Relaxed point defects in NbN (P-6m2)

Each is one defect in a periodic cell, named by the atoms that it adds and removes. Nearby atoms may have rearranged, and its site needn't be the most stable one. Unless it was free, the lattice is the bulk crystal's, which may come from another functional.

Be in place of one N atom (BeN31Nb32), relaxed in r2SCAN:
64
Lattice="-1.4764 7.6718 -5.753 7.3822 2.5573 -5.753 1.4764 -7.6718 -5.753" pbc="T T T"
Nb 7.382 2.507 -14.378
N 7.385 -0.833 -12.96
N 2.967 1.69 -12.964
N 5.888 1.7 -12.926
N 4.414 4.25 -12.929
N 5.909 6.839 -12.929
Nb 7.337 -2.531 -11.51
Nb 2.947 0.004 -11.506
Nb 5.899 0.011 -11.505
Nb 1.52 2.582 -11.51
Nb 4.438 2.556 -11.506
Nb 5.911 5.112 -11.506
Nb 5.906 10.179 -11.51
N 5.874 -3.404 -10.068
N 1.485 -0.879 -10.068
N 4.42 -0.847 -10.068
N 7.361 -0.828 -10.068
Be 0 1.705 -10.068
N 2.98 1.711 -10.068
N 5.908 1.708 -10.068
N 1.496 4.284 -10.068
N 4.437 4.268 -10.068
N 2.957 6.817 -10.068
N 5.905 6.81 -10.068
N 4.42 9.349 -10.068
Nb 5.908 -5.114 -8.631
Nb 1.482 -2.564 -8.629
Nb 4.416 -2.557 -8.631
Nb 7.337 -2.531 -8.626
Nb 2.947 0.004 -8.629
Nb 5.899 0.011 -8.631
Nb 1.52 2.582 -8.625
Nb 4.438 2.556 -8.629
Nb 2.958 5.123 -8.63
Nb 5.911 5.112 -8.629
Nb 1.479 7.67 -8.631
Nb 4.424 7.663 -8.63
N 2.948 -3.391 -7.21
N 1.496 -0.858 -7.172
N 4.429 -0.852 -7.189
N 0 1.705 -7.172
N 2.967 1.69 -7.172
N 5.888 1.7 -7.21
N 4.414 4.25 -7.207
N 1.472 4.28 -7.173
N 0.02 6.814 -7.211
N 2.952 6.82 -7.193
Nb 1.477 -2.559 -5.752
Nb 4.435 -2.548 -5.753
Nb 0.004 0.002 -5.753
Nb 2.955 -0.001 -5.752
Nb 5.901 -0.009 -5.753
Nb 1.477 2.552 -5.753
Nb 4.431 2.558 -5.752
Nb 0.005 5.108 -5.753
Nb 2.94 5.115 -5.752
N 1.477 -0.852 -4.315
N 0.003 1.703 -4.315
N 2.953 1.704 -4.315
N 1.475 4.259 -4.315
Nb 1.477 -2.559 -2.878
Nb 0.004 0.002 -2.876
Nb 1.477 2.552 -2.876
N 0 1.705 -1.457
